Relaxed point defects in Si4InS (R-3m)

Each is one defect in a periodic cell, named by the atoms that it adds and removes. Nearby atoms may have rearranged, and its site needn't be the most stable one. Unless it was free, the lattice is the bulk crystal's, which may come from another functional.

Si in place of one S atom (In14S13Si57, charge -1, atomic moments summing to 0.4 μB), relaxed in r2SCAN+rVV10:
84
Lattice="-7.7054 -6.6731 0 1.9263 -10.0096 0 -3.8527 -2.2244 20.7163" pbc="T T T"
Si -3.858 -13.353 1.182
Si -5.78 -10.008 1.182
Si -1.922 -10.015 1.181
Si -7.706 -6.678 1.181
Si -3.862 -6.679 1.187
Si 0.001 -6.681 1.187
Si -1.925 -3.338 1.187
Si -5.771 -14.475 1.977
Si -3.844 -11.13 1.957
Si 0.014 -11.127 1.976
Si -5.78 -7.791 1.982
Si -1.923 -7.795 1.959
Si -3.847 -4.454 1.961
Si 0.012 -4.457 1.96
Si -5.777 -14.479 4.336
Si -7.698 -11.117 4.313
Si -3.852 -11.122 4.311
Si 0.017 -11.11 4.336
Si -5.798 -7.778 4.344
Si -1.927 -7.795 4.309
Si -3.861 -4.445 4.314
Si -5.767 -12.25 5.078
Si -1.909 -12.228 5.081
Si -7.702 -8.916 5.144
Si -3.856 -8.9 5.082
Si -0.005 -8.892 5.135
Si -5.758 -5.558 5.142
Si -1.919 -5.566 5.052
In -1.928 -5.558 7.619
In -5.757 -12.268 7.66
In -1.905 -12.18 7.667
In -3.891 -8.892 7.666
In -7.725 -8.87 7.78
In 0.029 -8.891 7.765
In -5.794 -5.568 7.774
S -7.724 -13.254 8.829
S -3.797 -13.278 8.835
S -5.752 -10.082 8.826
S -1.991 -9.979 8.842
S -3.773 -6.69 8.83
S -1.994 -3.396 8.831
Si -7.703 -6.664 8.992
S -7.698 -15.589 11.863
S -5.78 -12.248 11.872
S -1.929 -12.247 11.871
S -7.713 -8.901 11.865
S -3.859 -8.908 11.873
S -5.792 -5.578 11.859
S -1.933 -5.576 11.873
In -7.709 -13.36 13.034
In -3.853 -13.361 13.033
In -9.634 -10.025 13.036
In -5.784 -10.024 13.034
In -1.928 -10.021 13.033
In -3.859 -6.684 13.037
In -7.704 -6.686 13.054
Si -7.713 -13.355 15.625
Si -3.859 -13.356 15.624
Si -9.636 -10.017 15.625
Si -5.784 -10.016 15.625
Si -1.931 -10.014 15.625
Si -7.711 -6.681 15.637
Si -3.861 -6.681 15.627
Si -5.779 -14.469 16.408
Si -7.701 -11.133 16.404
Si -3.849 -11.134 16.401
Si -9.632 -7.798 16.408
Si -5.777 -7.799 16.412
Si -1.925 -7.795 16.409
Si -3.85 -4.46 16.404
Si -9.639 -14.461 18.764
Si -5.784 -14.463 18.762
Si -7.708 -11.126 18.76
Si -3.855 -11.126 18.758
Si -9.639 -7.789 18.761
Si -5.785 -7.791 18.768
Si -3.858 -4.453 18.76
Si -7.704 -15.578 19.545
Si -9.627 -12.238 19.545
Si -5.772 -12.243 19.544
Si -1.922 -12.243 19.544
Si -7.706 -8.906 19.548
Si -3.848 -8.908 19.549
Si -5.775 -5.567 19.548

S in place of one In atom (In13S15Si56, charge -1), loosely relaxed in r2SCAN+rVV10:
84
Lattice="-7.7054 -6.6731 0 1.9263 -10.0096 0 -3.8527 -2.2244 20.7163" pbc="T T T"
Si -1.986 -10.024 1.142
Si -3.894 -13.359 1.187
Si -5.815 -10.021 1.168
Si -7.736 -6.678 1.176
Si -3.895 -6.701 1.207
Si -0.04 -6.707 1.18
Si -1.969 -3.362 1.178
Si -0.046 -11.125 1.887
Si -0.02 -4.482 1.929
Si -5.804 -14.474 1.987
Si -3.891 -11.135 1.963
Si -5.824 -7.816 1.997
Si -1.957 -7.828 1.976
Si -3.893 -4.475 1.971
Si -0.086 -11.107 4.214
Si -5.811 -14.473 4.347
Si -3.92 -11.124 4.317
Si -1.972 -7.851 4.336
Si -3.916 -4.482 4.323
Si -0.018 -4.535 4.272
Si -5.852 -7.827 4.371
Si -1.97 -12.24 5.023
Si -7.86 -8.985 4.957
Si -1.959 -5.61 5.013
Si -0.009 -8.932 5.136
Si -5.793 -12.256 5.164
Si -3.9 -8.927 5.169
Si -5.825 -5.601 5.157
S -7.892 -8.704 7.093
In -1.859 -12.096 7.582
In -1.78 -5.587 7.557
In -7.49 -15.607 7.749
In -5.675 -12.067 7.792
In -3.869 -8.889 7.797
In -5.788 -5.559 7.772
S -1.525 -3.091 8.304
S -7.637 -13.277 8.818
S -3.661 -13.278 8.794
S -1.806 -9.957 8.827
S -3.709 -6.556 8.813
S -5.571 -10.024 9.084
S -7.595 -6.314 9.189
S -7.715 -15.567 11.894
S -5.764 -12.261 11.883
S -1.906 -12.239 11.876
S -7.717 -8.911 11.864
S -3.828 -8.881 11.901
S -5.736 -5.565 11.904
S -1.913 -5.545 11.889
In -3.829 -13.351 13.05
In -5.773 -10.018 13.005
In -7.693 -6.681 13.011
In -7.695 -13.347 13.053
In -9.622 -10.003 13.069
In -1.916 -10.017 13.058
In -3.822 -6.669 13.078
Si -7.727 -13.356 15.637
Si -3.871 -13.357 15.634
Si -9.654 -10.018 15.645
Si -5.795 -10.022 15.605
Si -1.944 -10.024 15.641
Si -7.719 -6.686 15.609
Si -3.868 -6.684 15.656
Si -5.792 -14.48 16.402
Si -7.714 -11.131 16.398
Si -3.868 -11.138 16.407
Si -9.635 -7.796 16.41
Si -5.795 -7.809 16.407
Si -1.936 -7.805 16.421
Si -3.867 -4.462 16.423
Si -7.736 -11.128 18.746
Si -9.662 -14.474 18.772
Si -5.81 -14.478 18.755
Si -3.881 -11.139 18.757
Si -9.652 -7.794 18.762
Si -5.811 -7.808 18.765
Si -3.885 -4.461 18.772
Si -5.811 -12.251 19.517
Si -9.65 -12.247 19.536
Si -1.939 -12.245 19.541
Si -3.875 -8.926 19.546
Si -5.805 -5.587 19.544
Si -7.727 -15.587 19.552
Si -7.73 -8.922 19.563

S in place of one In atom (In13S15Si56, charge -3), loosely relaxed in r2SCAN+rVV10:
84
Lattice="-7.7054 -6.6731 0 1.9263 -10.0096 0 -3.8527 -2.2244 20.7163" pbc="T T T"
Si -1.96 -9.977 1.145
Si -3.853 -13.34 1.184
Si -5.779 -9.999 1.183
Si -7.706 -6.656 1.165
Si -3.849 -6.658 1.178
Si -0.008 -6.672 1.182
Si -1.938 -3.332 1.17
Si -0.028 -11.094 1.875
Si -5.769 -14.451 1.983
Si -3.846 -11.118 1.976
Si -5.765 -7.773 1.956
Si -1.924 -7.775 2.005
Si -3.85 -4.446 1.991
Si 0.003 -4.448 1.951
Si -0.024 -11.086 4.196
Si -5.769 -14.443 4.344
Si -7.706 -11.112 4.298
Si -3.843 -11.118 4.337
Si -5.766 -7.77 4.304
Si -1.919 -7.765 4.383
Si -3.855 -4.438 4.356
Si -7.747 -8.855 4.969
Si -5.776 -12.213 5.119
Si -1.883 -12.213 5.107
Si -3.848 -8.899 5.123
Si 0.026 -8.91 5.1
Si -5.773 -5.57 5.149
Si -1.911 -5.528 5.148
S -8.118 -8.636 6.972
In -7.493 -15.749 7.7
In -1.66 -12.283 7.718
In -5.771 -12.125 7.738
In -3.914 -8.994 7.73
In -5.844 -5.625 7.784
In -1.888 -5.426 7.771
S -7.689 -13.379 8.74
S -3.789 -13.301 8.7
S -1.843 -10.012 8.78
S -3.821 -6.734 8.776
S -5.697 -10.046 8.972
S -7.637 -6.374 9.23
S -2.158 -3.521 9.242
S -7.713 -8.914 11.837
S -7.736 -15.593 11.88
S -5.79 -12.278 11.86
S -1.961 -12.223 11.869
S -3.859 -8.906 11.865
S -5.744 -5.568 11.876
S -1.916 -5.609 11.875
In -7.706 -13.382 13.045
In -3.858 -13.361 13.034
In -9.649 -10.026 12.968
In -5.791 -10.038 12.985
In -7.697 -6.687 12.977
In -3.839 -6.695 13.047
In -1.952 -10.017 13.051
Si -7.713 -13.357 15.626
Si -3.861 -13.355 15.62
Si -9.649 -10.017 15.573
Si -5.787 -10.021 15.585
Si -1.938 -10.017 15.63
Si -7.711 -6.68 15.582
Si -3.856 -6.682 15.627
Si -5.779 -14.476 16.398
Si -7.715 -11.123 16.374
Si -3.86 -11.133 16.4
Si -9.624 -7.8 16.381
Si -5.781 -7.802 16.383
Si -1.924 -7.798 16.417
Si -3.849 -4.458 16.401
Si -7.724 -11.11 18.724
Si -3.865 -11.121 18.748
Si -9.63 -7.785 18.737
Si -5.783 -7.788 18.738
Si -9.638 -14.46 18.766
Si -5.79 -14.457 18.751
Si -3.858 -4.448 18.758
Si -7.701 -15.578 19.545
Si -9.626 -12.234 19.545
Si -5.798 -12.222 19.517
Si -1.919 -12.229 19.532
Si -7.697 -8.897 19.539
Si -3.853 -8.906 19.546
Si -5.781 -5.569 19.536

S in place of one In atom (In13S15Si56, charge -2, atomic moments summing to 0.6 μB), loosely relaxed in r2SCAN+rVV10:
84
Lattice="-7.7054 -6.6731 0 1.9263 -10.0096 0 -3.8527 -2.2244 20.7163" pbc="T T T"
Si -1.962 -9.986 1.147
Si -3.861 -13.339 1.18
Si -5.787 -10.005 1.183
Si -7.713 -6.657 1.17
Si -3.865 -6.669 1.187
Si -0.016 -6.67 1.188
Si -1.943 -3.336 1.165
Si -0.029 -11.103 1.879
Si -5.776 -14.449 1.976
Si -3.853 -11.12 1.973
Si -5.786 -7.785 1.973
Si -1.933 -7.784 1.99
Si -3.857 -4.449 1.972
Si -0.004 -4.444 1.961
Si -0.037 -11.091 4.202
Si -5.779 -14.442 4.334
Si -7.706 -11.123 4.313
Si -3.856 -11.117 4.333
Si -5.778 -7.78 4.33
Si -3.858 -4.443 4.329
Si -1.932 -7.782 4.358
Si -7.77 -8.866 5.002
Si -5.774 -12.22 5.135
Si -1.902 -12.223 5.088
Si -3.853 -8.905 5.14
Si 0.017 -8.91 5.089
Si -5.775 -5.563 5.123
Si -1.92 -5.551 5.114
S -8.108 -8.672 7.064
In -7.539 -15.679 7.685
In -1.745 -12.269 7.69
In -5.791 -5.588 7.735
In -1.892 -5.516 7.715
In -5.753 -12.121 7.754
In -3.903 -8.981 7.751
S -7.676 -13.372 8.774
S -3.788 -13.324 8.764
S -1.835 -10.02 8.79
S -3.813 -6.71 8.807
S -5.661 -10.056 9.002
S -2.007 -3.462 9.029
S -7.616 -6.502 9.055
S -7.713 -15.584 11.873
S -5.782 -12.264 11.868
S -1.938 -12.232 11.868
S -7.71 -8.906 11.858
S -3.842 -8.899 11.876
S -5.758 -5.564 11.878
S -1.921 -5.582 11.876
In -7.703 -13.366 13.039
In -3.849 -13.353 13.037
In -9.636 -10.015 13.009
In -5.779 -10.027 12.997
In -1.927 -10.017 13.042
In -7.697 -6.684 13.009
In -3.843 -6.684 13.047
Si -7.716 -13.349 15.625
Si -3.862 -13.35 15.625
Si -9.646 -10.011 15.602
Si -5.787 -10.015 15.596
Si -1.936 -10.012 15.628
Si -7.711 -6.676 15.605
Si -3.861 -6.674 15.632
Si -5.781 -14.468 16.401
Si -7.711 -11.121 16.385
Si -3.857 -11.128 16.401
Si -9.628 -7.792 16.394
Si -5.782 -7.799 16.394
Si -1.928 -7.792 16.412
Si -3.852 -4.453 16.408
Si -7.724 -11.112 18.736
Si -9.636 -7.78 18.748
Si -5.791 -7.789 18.749
Si -9.645 -14.456 18.764
Si -5.792 -14.455 18.753
Si -3.865 -11.118 18.754
Si -3.862 -4.446 18.761
Si -7.707 -15.571 19.543
Si -9.631 -12.233 19.545
Si -5.795 -12.225 19.52
Si -1.922 -12.229 19.536
Si -7.708 -8.901 19.546
Si -3.858 -8.901 19.55
Si -5.784 -5.568 19.533

S in place of one Si atom (In14S15Si55, charge +2), loosely relaxed in r2SCAN+rVV10:
84
Lattice="-7.7054 -6.6731 0 1.9263 -10.0096 0 -3.8527 -2.2244 20.7163" pbc="T T T"
Si -3.855 -13.337 1.163
Si -5.77 -10.006 1.15
Si -1.927 -9.998 1.181
Si -3.862 -6.668 1.186
Si -0.005 -6.658 1.185
Si -7.711 -6.649 1.153
Si -1.94 -3.334 1.153
Si -5.774 -14.444 1.945
Si -3.841 -11.12 1.944
Si 0.028 -11.13 1.929
Si -5.803 -7.795 1.931
Si -3.853 -4.446 1.947
Si 0.007 -4.411 1.934
Si -1.922 -7.777 1.951
Si -5.803 -14.423 4.29
Si -7.692 -11.127 4.286
Si -3.82 -11.103 4.292
Si -0.04 -11.097 4.281
Si -5.759 -7.757 4.281
Si -1.929 -7.768 4.294
Si -3.86 -4.471 4.292
Si -1.91 -12.27 5.114
Si -5.742 -12.195 5.114
S -7.697 -8.88 5.113
Si -3.849 -8.899 5.119
Si 0.01 -8.887 5.115
Si -5.81 -5.543 5.109
Si -1.914 -5.542 5.114
In -5.783 -12.274 7.689
In -1.972 -12.182 7.69
In -3.822 -8.851 7.697
In -0.046 -8.861 7.692
In -1.921 -5.585 7.693
In -5.729 -5.516 7.684
In -7.711 -8.88 8.012
S -5.736 -10.027 8.833
S -7.701 -6.599 8.83
S -1.98 -3.344 8.841
S -7.705 -13.331 8.878
S -3.849 -13.328 8.875
S -1.93 -9.989 8.88
S -3.85 -6.649 8.878
S -7.704 -15.574 11.868
S -5.782 -12.234 11.864
S -1.925 -12.24 11.864
S -7.71 -8.898 11.855
S -3.858 -8.902 11.865
S -5.784 -5.562 11.868
S -1.933 -5.564 11.869
In -7.706 -13.347 13.04
In -3.853 -13.346 13.042
In -9.631 -10.015 13.045
In -5.782 -10.012 13.041
In -1.926 -10.015 13.039
In -7.704 -6.676 13.045
In -3.859 -6.68 13.045
Si -7.712 -13.342 15.628
Si -3.858 -13.338 15.63
Si -9.633 -10.007 15.633
Si -5.784 -10.005 15.628
Si -1.931 -10.006 15.627
Si -7.711 -6.67 15.632
Si -3.863 -6.671 15.633
Si -5.777 -14.456 16.394
Si -7.698 -11.123 16.4
Si -3.85 -11.116 16.399
Si -9.629 -7.786 16.398
Si -5.781 -7.789 16.403
Si -1.926 -7.786 16.394
Si -3.85 -4.448 16.395
Si -9.638 -14.452 18.75
Si -5.784 -14.449 18.75
Si -7.704 -11.116 18.759
Si -3.858 -11.106 18.759
Si -9.636 -7.775 18.753
Si -5.792 -7.781 18.763
Si -3.858 -4.44 18.75
Si -7.702 -15.564 19.526
Si -9.626 -12.231 19.515
Si -5.765 -12.233 19.536
Si -1.924 -12.227 19.517
Si -7.713 -8.9 19.54
Si -3.852 -8.882 19.537
Si -5.777 -5.557 19.518

S in place of one Si atom (In14S15Si55, charge -1, atomic moments summing to 0.3 μB), loosely relaxed in r2SCAN+rVV10:
84
Lattice="-7.7054 -6.6731 0 1.9263 -10.0096 0 -3.8527 -2.2244 20.7163" pbc="T T T"
Si -3.885 -13.332 1.176
Si -5.799 -10 1.161
Si -1.976 -9.983 1.156
Si -7.732 -6.655 1.178
Si -3.896 -6.672 1.203
Si -0.034 -6.677 1.163
Si -1.974 -3.333 1.158
Si -0.042 -11.101 1.875
Si -0.021 -4.44 1.877
Si -5.8 -14.436 1.959
Si -3.873 -11.109 1.954
Si -5.818 -7.789 1.961
Si -1.947 -7.773 1.966
Si -3.889 -4.443 1.953
Si -0.141 -11.091 4.188
Si -0.05 -4.476 4.194
Si -5.814 -14.399 4.313
Si -3.876 -11.088 4.309
Si -5.788 -7.792 4.315
Si -1.925 -7.768 4.32
Si -3.918 -4.466 4.301
S -7.817 -8.909 4.817
Si -1.964 -12.251 5.081
Si -5.813 -12.145 5.109
Si -3.867 -8.88 5.128
Si 0.012 -8.898 5.091
Si -5.842 -5.556 5.113
Si -1.945 -5.523 5.071
In -1.798 -12.154 7.659
In -5.704 -12.119 7.717
In -3.845 -8.854 7.725
In 0.089 -8.846 7.688
In -7.264 -8.642 7.713
In -5.772 -5.503 7.702
In -1.848 -5.434 7.651
S -1.704 -3.181 8.699
S -7.657 -13.27 8.809
S -3.739 -13.262 8.81
S -1.846 -9.94 8.83
S -3.78 -6.571 8.811
S -7.669 -6.426 9.049
S -5.562 -10.061 9.107
S -7.714 -15.608 11.899
S -5.78 -12.288 11.893
S -1.927 -12.272 11.874
S -7.71 -8.937 11.891
S -3.844 -8.924 11.905
S -5.767 -5.603 11.898
S -1.928 -5.596 11.88
In -5.777 -10.054 13.048
In -7.713 -13.384 13.064
In -3.845 -13.388 13.059
In -1.924 -10.058 13.067
In -9.638 -10.05 13.056
In -7.704 -6.712 13.056
In -3.841 -6.707 13.076
Si -7.73 -13.369 15.644
Si -3.874 -13.373 15.641
Si -9.656 -10.033 15.638
Si -5.799 -10.037 15.633
Si -1.947 -10.039 15.647
Si -7.728 -6.699 15.639
Si -3.877 -6.697 15.656
Si -5.796 -14.486 16.412
Si -3.868 -11.153 16.414
Si -7.721 -11.145 16.406
Si -9.644 -7.815 16.419
Si -5.798 -7.818 16.417
Si -1.942 -7.815 16.419
Si -3.867 -4.475 16.423
Si -9.659 -14.474 18.768
Si -5.812 -14.47 18.762
Si -7.735 -11.129 18.753
Si -3.88 -11.141 18.762
Si -9.656 -7.799 18.772
Si -5.811 -7.809 18.77
Si -3.883 -4.462 18.776
Si -7.725 -15.583 19.543
Si -9.646 -12.246 19.531
Si -5.808 -12.242 19.525
Si -1.942 -12.245 19.545
Si -3.872 -8.92 19.529
Si -5.807 -5.581 19.529
Si -7.73 -8.918 19.561

Si in place of one In atom (In31S32Si129, charge +1), relaxed in r2SCAN+rVV10:
192
Lattice="-15.4108 0 0 -7.7054 -13.3461 0 -7.7054 4.4487 20.7163" pbc="T T T"
Si -21.191 -10.007 1.17
Si -17.336 -10.008 1.176
Si -13.486 -10.005 1.177
Si -9.63 -10.005 1.17
Si -19.258 -6.675 1.191
Si -15.411 -6.673 1.176
Si -11.563 -6.672 1.191
Si -7.705 -6.665 1.167
Si -17.341 -3.333 1.171
Si -13.484 -3.334 1.169
Si -9.626 -3.338 1.167
Si -5.785 -3.338 1.166
Si -15.411 0.002 1.173
Si -11.558 -0.001 1.171
Si -7.704 0.007 1.191
Si -3.854 0.001 1.17
Si -19.264 -11.12 1.943
Si -11.557 -11.117 1.942
Si -7.705 -11.118 1.947
Si -9.626 -7.78 1.947
Si -5.784 -7.782 1.947
Si -15.412 -4.444 1.941
Si -11.555 -4.439 1.947
Si -3.858 -4.441 1.947
Si -13.484 -1.109 1.947
Si -9.632 -1.114 1.947
Si -5.775 -1.115 1.947
Si -1.927 -1.108 1.947
Si -15.41 -11.103 1.969
Si -17.323 -7.791 1.97
Si -13.497 -7.787 1.97
Si -7.705 -4.446 1.96
Si -23.113 -11.12 4.299
Si -19.27 -11.124 4.295
Si -15.408 -11.106 4.334
Si -11.548 -11.121 4.294
Si -21.201 -7.78 4.298
Si -17.324 -7.788 4.335
Si -13.494 -7.786 4.336
Si -9.62 -7.779 4.298
Si -19.271 -4.436 4.299
Si -15.413 -4.435 4.293
Si -11.551 -4.433 4.298
Si -7.705 -4.445 4.316
Si -17.334 -1.105 4.299
Si -13.485 -1.108 4.299
Si -9.632 -1.119 4.298
Si -5.771 -1.12 4.298
Si -17.339 -12.236 5.048
Si -13.475 -12.236 5.049
Si -19.27 -8.894 5.047
Si -11.548 -8.892 5.049
Si -17.341 -5.548 5.049
Si -13.482 -5.545 5.048
Si -21.191 -12.233 5.077
Si -9.626 -12.229 5.078
Si -7.705 -8.901 5.089
Si -9.635 -5.556 5.08
Si -5.775 -5.558 5.08
Si -15.411 -2.215 5.077
Si -11.563 -2.213 5.09
Si -7.701 -2.216 5.08
Si -3.842 -2.215 5.09
Si -15.409 -8.894 5.2
Si -15.41 -8.891 7.608
In -19.29 -8.837 7.614
In -11.535 -8.832 7.615
In -17.4 -5.564 7.616
In -13.422 -5.559 7.614
In -9.593 1.068 7.614
In -5.809 1.068 7.616
In -23.12 -8.896 7.685
In -21.21 -5.544 7.668
In -9.613 -5.541 7.667
In -19.258 -2.22 7.686
In -15.409 -2.217 7.662
In -11.56 -2.212 7.686
In -7.703 -2.24 7.668
In -17.338 1.12 7.662
In -13.482 1.121 7.662
S -17.099 -9.87 8.578
S -13.718 -9.866 8.582
S -15.411 -6.94 8.58
S -25.093 -10 8.843
S -21.144 -9.998 8.843
S -19.27 -6.667 8.849
S -17.313 -3.376 8.842
S -13.504 -3.373 8.842
S -19.289 0.041 8.844
S -15.41 0.008 8.844
S -11.53 0.048 8.844
S -7.704 0 8.848
S -23.118 -6.671 8.851
S -11.553 -6.662 8.85
S -21.187 -3.33 8.854
S -9.634 -3.327 8.852
S -23.117 -8.901 11.873
S -19.256 -8.907 11.866
S -15.411 -8.902 11.881
S -11.568 -8.906 11.866
S -21.192 -5.565 11.875
S -17.33 -5.57 11.867
S -13.496 -5.568 11.866
S -9.633 -5.564 11.875
S -19.265 -2.228 11.873
S -15.412 -2.224 11.88
S -11.558 -2.228 11.873
S -7.706 -2.228 11.875
S -17.335 1.107 11.88
S -13.489 1.106 11.879
S -9.632 1.119 11.867
S -5.779 1.119 11.867
In -25.046 -10.012 13.046
In -21.189 -10.013 13.046
In -19.263 -6.68 13.041
In -11.564 -6.678 13.041
In -21.191 -3.341 13.05
In -17.339 -3.344 13.046
In -13.486 -3.343 13.046
In -9.633 -3.341 13.05
In -19.267 -0.004 13.046
In -11.557 -0.003 13.046
In -7.705 -0.002 13.042
In -17.337 -10.012 13.06
In -13.487 -10.013 13.06
In -23.118 -6.677 13.05
In -15.413 -6.681 13.06
In -15.412 -0.004 13.061
Si -26.973 -6.676 15.633
Si -23.118 -6.675 15.637
Si -19.265 -6.676 15.633
Si -15.413 -6.677 15.642
Si -25.043 -3.34 15.637
Si -21.192 -3.339 15.637
Si -17.339 -3.343 15.633
Si -13.486 -3.342 15.634
Si -23.119 -0.002 15.633
Si -19.268 -0.002 15.633
Si -15.413 -0.002 15.649
Si -11.557 -0.002 15.633
Si -21.192 3.334 15.643
Si -17.342 3.337 15.634
Si -13.483 3.336 15.633
Si -9.633 3.335 15.642
Si -25.045 -7.785 16.408
Si -21.191 -7.786 16.408
Si -17.34 -7.786 16.411
Si -13.485 -7.786 16.411
Si -23.117 -4.45 16.411
Si -19.266 -4.45 16.408
Si -15.412 -4.451 16.408
Si -11.559 -4.45 16.407
Si -21.193 -1.114 16.408
Si -17.344 -1.117 16.406
Si -13.481 -1.116 16.407
Si -9.633 -1.114 16.407
Si -19.265 2.222 16.408
Si -15.412 2.231 16.406
Si -11.559 2.223 16.408
Si -7.707 2.222 16.411
Si -28.895 -7.786 18.764
Si -25.042 -7.786 18.763
Si -21.191 -7.785 18.763
Si -17.338 -7.786 18.764
Si -26.967 -4.449 18.763
Si -23.116 -4.45 18.765
Si -19.264 -4.449 18.763
Si -15.41 -4.448 18.761
Si -25.042 -1.114 18.763
Si -21.19 -1.114 18.763
Si -17.34 -1.115 18.762
Si -13.48 -1.115 18.762
Si -23.117 2.223 18.764
Si -19.262 2.223 18.761
Si -15.411 2.228 18.762
Si -11.56 2.223 18.761
Si -26.967 -8.898 19.537
Si -23.116 -8.891 19.549
Si -19.264 -8.897 19.536
Si -15.411 -8.897 19.538
Si -25.041 -5.56 19.54
Si -21.189 -5.559 19.541
Si -17.336 -5.559 19.536
Si -13.483 -5.56 19.536
Si -23.116 -2.224 19.54
Si -19.267 -2.226 19.549
Si -15.41 -2.222 19.534
Si -11.553 -2.227 19.549
Si -21.189 1.112 19.535
Si -17.335 1.112 19.534
Si -13.487 1.112 19.533
Si -9.633 1.112 19.536

One interstitial In atom (In33S32Si128, charge +2, atomic moments summing to 0.6 μB), relaxed in r2SCAN+rVV10:
193
Lattice="-15.4108 0 0 -7.7054 -13.3461 0 -7.7054 4.4487 20.7163" pbc="T T T"
Si -21.195 -10.005 1.157
Si -17.332 -10.005 1.156
Si -13.478 -10 1.173
Si -9.64 -10 1.172
Si -19.264 -6.669 1.173
Si -15.4 -6.671 1.172
Si -11.559 -6.673 1.176
Si -7.717 -6.671 1.172
Si -17.336 -3.336 1.189
Si -13.481 -3.347 1.172
Si -9.637 -3.347 1.172
Si -5.782 -3.337 1.19
Si -15.413 0 1.173
Si -11.558 -0.006 1.156
Si -7.703 -0.001 1.173
Si -3.853 0.003 1.19
Si -19.262 -11.121 1.908
Si -15.403 -11.115 1.928
Si -7.713 -11.115 1.927
Si -17.328 -7.779 1.927
Si -5.786 -7.779 1.928
Si -13.483 -1.12 1.927
Si -9.631 -1.12 1.927
Si -11.558 -11.116 1.954
Si -13.48 -7.781 1.957
Si -9.636 -7.781 1.956
Si -11.558 -4.453 1.957
Si -15.407 -4.449 1.954
Si -7.709 -4.449 1.954
Si -3.852 -4.448 1.957
Si -5.779 -1.11 1.958
Si -1.924 -1.109 1.958
Si -23.134 -11.115 4.273
Si -19.26 -11.12 4.253
Si -15.389 -11.116 4.274
Si -11.557 -11.115 4.307
Si -21.201 -7.767 4.274
Si -17.322 -7.768 4.274
Si -13.476 -7.779 4.31
Si -9.637 -7.779 4.309
Si -11.556 -4.456 4.309
Si -19.262 -4.445 4.309
Si -15.406 -4.448 4.307
Si -7.708 -4.449 4.307
Si -17.336 -1.11 4.31
Si -13.488 -1.13 4.274
Si -9.622 -1.13 4.273
Si -5.775 -1.111 4.31
Si -21.195 -12.236 4.972
Si -17.325 -12.237 4.974
Si -19.261 -8.885 4.975
Si -13.478 -12.231 5.078
Si -9.632 -12.23 5.078
Si -15.41 -8.896 5.053
Si -11.555 -8.895 5.091
Si -7.7 -8.895 5.053
Si -17.333 -5.555 5.078
Si -13.483 -5.557 5.091
Si -9.628 -5.558 5.091
Si -5.778 -5.554 5.078
Si -15.409 -2.223 5.078
Si -11.554 -2.22 5.053
Si -7.7 -2.224 5.078
Si -3.849 -2.221 5.083
In -19.26 -8.81 7.518
In -13.557 1.073 7.514
In -9.555 1.072 7.517
In -23.197 -8.845 7.635
In -15.328 -8.848 7.636
In -11.556 -2.318 7.635
In -11.557 -8.886 7.679
In -13.477 -5.561 7.679
In -9.636 -5.561 7.68
In -21.191 -5.55 7.665
In -17.33 -5.549 7.664
In -19.26 -2.22 7.666
In -15.412 -2.227 7.665
In -7.698 -2.228 7.665
In -17.343 1.117 7.665
In -5.768 1.116 7.665
S -21.159 -10.025 8.709
S -17.368 -10.027 8.713
S -11.557 0.037 8.707
S -19.261 -6.693 8.831
S -21.187 -3.333 8.846
S -17.334 -3.333 8.846
S -19.261 0.004 8.846
S -15.389 0.015 8.832
S -7.723 0.014 8.832
S -25.042 -10.007 8.855
S -13.482 -10.009 8.855
S -23.111 -6.668 8.856
S -15.412 -6.669 8.855
S -11.557 -6.669 8.863
S -13.485 -3.333 8.856
S -9.627 -3.332 8.856
In -11.558 2.223 10.357
S -23.099 -8.911 11.882
S -15.432 -8.912 11.882
S -11.56 -8.901 11.868
S -21.195 -5.565 11.858
S -17.336 -5.564 11.859
S -13.487 -5.564 11.868
S -9.634 -5.563 11.868
S -19.265 -2.227 11.851
S -15.41 -2.227 11.86
S -11.561 -2.203 11.883
S -7.71 -2.229 11.858
S -17.339 1.112 11.86
S -5.78 1.111 11.86
S -19.264 -8.933 12.006
S -13.454 1.13 12.002
S -9.663 1.129 12.006
In -25.053 -10.013 13.05
In -13.478 -10.014 13.049
In -23.123 -6.668 13.05
In -15.409 -6.669 13.049
In -11.561 -6.676 13.048
In -21.186 -3.336 13.035
In -17.345 -3.336 13.035
In -13.492 -3.348 13.05
In -9.631 -3.346 13.049
In -19.265 -0.011 13.036
In -19.266 -6.579 13.079
In -7.625 -0.052 13.08
In -15.494 -0.049 13.079
In -21.266 -9.968 13.197
In -17.265 -9.969 13.199
In -11.562 -0.087 13.197
Si -26.973 -6.676 15.631
Si -23.121 -6.673 15.636
Si -15.412 -6.674 15.636
Si -25.044 -3.343 15.636
Si -21.194 -3.339 15.623
Si -17.338 -3.34 15.623
Si -13.488 -3.342 15.637
Si -19.266 -0.002 15.624
Si -21.19 3.333 15.636
Si -17.343 3.335 15.636
Si -19.267 -6.677 15.662
Si -23.122 -0.002 15.662
Si -15.412 -0.001 15.662
Si -11.561 -0.012 15.74
Si -13.497 3.34 15.74
Si -9.627 3.339 15.742
Si -25.046 -7.786 16.405
Si -21.199 -7.766 16.441
Si -17.333 -7.766 16.441
Si -13.486 -7.787 16.405
Si -11.56 -4.452 16.405
Si -23.114 -4.448 16.407
Si -19.265 -4.441 16.405
Si -15.416 -4.449 16.407
Si -21.185 -1.118 16.406
Si -17.346 -1.118 16.405
Si -13.5 -1.129 16.441
Si -9.621 -1.13 16.441
Si -19.265 2.218 16.407
Si -15.433 2.22 16.44
Si -7.687 2.218 16.441
Si -11.561 2.223 16.461
Si -28.897 -7.788 18.757
Si -25.042 -7.787 18.757
Si -21.19 -7.777 18.788
Si -17.339 -7.777 18.787
Si -26.97 -4.449 18.757
Si -23.113 -4.448 18.76
Si -19.264 -4.444 18.758
Si -15.415 -4.448 18.761
Si -25.035 -1.118 18.787
Si -21.186 -1.116 18.758
Si -17.342 -1.116 18.757
Si -13.493 -1.117 18.787
Si -23.109 2.218 18.787
Si -19.264 2.219 18.76
Si -15.418 2.218 18.787
Si -11.559 2.224 18.806
Si -26.968 -8.9 19.525
Si -23.118 -8.896 19.542
Si -15.409 -8.896 19.541
Si -25.04 -5.56 19.525
Si -13.486 -5.56 19.525
Si -21.185 -5.55 19.542
Si -17.341 -5.55 19.542
Si -23.105 -2.226 19.542
Si -19.262 -2.224 19.54
Si -15.421 -2.226 19.542
Si -11.558 -2.228 19.542
Si -21.182 1.103 19.542
Si -17.343 1.103 19.542
Si -19.263 -8.891 19.558
Si -13.489 1.109 19.558
Si -9.626 1.109 19.557
